Relaxed crystal structures

Ca4Ru3SbO14 (R-3m), relaxed in r2SCAN:
{"group": "R-3m", "cell": {"a": 7.229, "c": 17.807}, "sites": [["Ca", "3a", 0, 0, 0], ["Ca", "9d", 0.5, 0, 0.5], ["Ru", "9e", 0.5, 0, 0], ["Sb", "3b", 0, 0, 0.5], ["O", "6c", 0, 0, 0.1237], ["O", "18h", 0.1289, 0.8711, 0.6867], ["O", "18h", 0.8658, 0.1342, 0.559]]}

FeRuO4 (Cmmm), relaxed in r2SCAN:
{"group": "Cmmm", "cell": {"a": 6.367, "b": 6.56, "c": 2.97}, "sites": [["Ru", "2a", 0, 0, 0], ["Fe", "2c", 0.5, 0, 0.5], ["O", "4g", 0.3004, 0, 0], ["O", "4j", 0, 0.196, 0.5]]}

LaTiRuO6 (P312), relaxed in r2SCAN:
{"group": "P312", "cell": {"a": 5.146, "c": 5.201}, "sites": [["La", "1a", 0, 0, 0], ["Ti", "1d", "1/3", "2/3", 0.5], ["Ru", "1f", "2/3", "1/3", 0.5], ["O", "6l", 0.3726, 0.0016, 0.2918]]}

NaSrTiRuO6 (F-43m), relaxed in r2SCAN:
{"group": "F-43m", "cell": {"a": 7.739}, "sites": [["Sr", "4c", 0.25, 0.25, 0.25], ["Na", "4d", 0.75, 0.75, 0.75], ["Ti", "4b", 0.5, 0.5, 0.5], ["Ru", "4a", 0, 0, 0], ["O", "24f", 0.2494, 0, 0]]}

Na4Sr4Ti3GeRu4O24 (P-43m), relaxed in r2SCAN:
{"group": "P-43m", "cell": {"a": 7.714}, "sites": [["Ge", "1a", 0, 0, 0], ["Ru", "3d", 0.5, 0, 0], ["Ti", "3c", 0, 0.5, 0.5], ["Ru", "1b", 0.5, 0.5, 0.5], ["Sr", "4e", 0.2489, 0.2489, 0.2489], ["Na", "4e", 0.7519, 0.7519, 0.7519], ["O", "6f", 0.2455, 0, 0], ["O", "6g", 0.2504, 0.5, 0.5], ["O", "12h", 0.2491, 0.5, 0]]}

NaSrTiRuO6 (I-4), relaxed in r2SCAN:
{"group": "I-4", "cell": {"a": 5.446, "c": 7.762}, "sites": [["Ru", "2a", 0, 0, 0], ["Ti", "2b", 0, 0, 0.5], ["Sr", "2c", 0, 0.5, 0.25], ["Na", "2d", 0, 0.5, 0.75], ["O", "4e", 0, 0, 0.2493], ["O", "8g", 0.2174, 0.2813, -0.0034]]}

K8Ru4Nb3SbO24 (Pm-3m), relaxed in r2SCAN:
{"group": "Pm-3m", "cell": {"a": 7.873}, "sites": [["Sb", "1a", 0, 0, 0], ["Ru", "3d", 0.5, 0, 0], ["Nb", "3c", 0, 0.5, 0.5], ["Ru", "1b", 0.5, 0.5, 0.5], ["K", "8g", 0.2501, 0.2501, 0.2501], ["O", "6e", 0.2511, 0, 0], ["O", "6f", 0.2525, 0.5, 0.5], ["O", "12h", 0.2475, 0.5, 0]]}

K6Sr2Ti3Ru4TeO24 (R-3m), relaxed in r2SCAN:
{"group": "R-3m", "cell": {"a": 11.051, "c": 13.53}, "sites": [["Te", "3a", 0, 0, 0], ["Ru", "9d", 0.5, 0, 0.5], ["Ru", "3b", 0, 0, 0.5], ["Ti", "9e", 0.5, 0, 0], ["Sr", "6c", 0, 0, 0.2564], ["K", "18h", 0.169, 0.831, 0.0851], ["O", "18h", 0.9203, 0.0797, 0.0848], ["O", "18h", 0.082, 0.918, 0.4143], ["O", "36i", 0.9982, 0.2455, 0.249]]}

K4Ba4Ti3SnRu4O24 (P-43m), relaxed in r2SCAN:
{"group": "P-43m", "cell": {"a": 7.93}, "sites": [["Sn", "1a", 0, 0, 0], ["Ru", "3d", 0.5, 0, 0], ["Ti", "3c", 0, 0.5, 0.5], ["Ru", "1b", 0.5, 0.5, 0.5], ["Ba", "4e", 0.252, 0.252, 0.252], ["K", "4e", 0.7486, 0.7486, 0.7486], ["O", "6f", 0.2563, 0, 0], ["O", "6g", 0.2514, 0.5, 0.5], ["O", "12h", 0.2494, 0.5, 0]]}

K4Sr4PtTi3Ru4O24 (P-43m), relaxed in r2SCAN:
{"group": "P-43m", "cell": {"a": 7.821}, "sites": [["Pt", "1a", 0, 0, 0], ["Ru", "3d", 0.5, 0, 0], ["Ti", "3c", 0, 0.5, 0.5], ["Ru", "1b", 0.5, 0.5, 0.5], ["Sr", "4e", 0.2511, 0.2511, 0.2511], ["K", "4e", 0.7499, 0.7499, 0.7499], ["O", "6f", 0.253, 0, 0], ["O", "6g", 0.251, 0.5, 0.5], ["O", "12h", 0.2498, 0.5, 0]]}

Sr8ScAl3Ru4O24 (Pm-3m), relaxed in r2SCAN:
{"group": "Pm-3m", "cell": {"a": 7.774}, "sites": [["Sc", "1a", 0, 0, 0], ["Ru", "3d", 0.5, 0, 0], ["Al", "3c", 0, 0.5, 0.5], ["Ru", "1b", 0.5, 0.5, 0.5], ["Sr", "8g", 0.2523, 0.2523, 0.2523], ["O", "6e", 0.2574, 0, 0], ["O", "6f", 0.2481, 0.5, 0.5], ["O", "12h", 0.2532, 0.5, 0]]}

Sr8ScAl3Ru4O24 (Pm-3m), relaxed in r2SCAN+U:
{"group": "Pm-3m", "cell": {"a": 7.776}, "sites": [["Sc", "1a", 0, 0, 0], ["Ru", "3d", 0.5, 0, 0], ["Al", "3c", 0, 0.5, 0.5], ["Ru", "1b", 0.5, 0.5, 0.5], ["Sr", "8g", 0.2523, 0.2523, 0.2523], ["O", "6e", 0.2572, 0, 0], ["O", "6f", 0.2482, 0.5, 0.5], ["O", "12h", 0.2532, 0.5, 0]]}
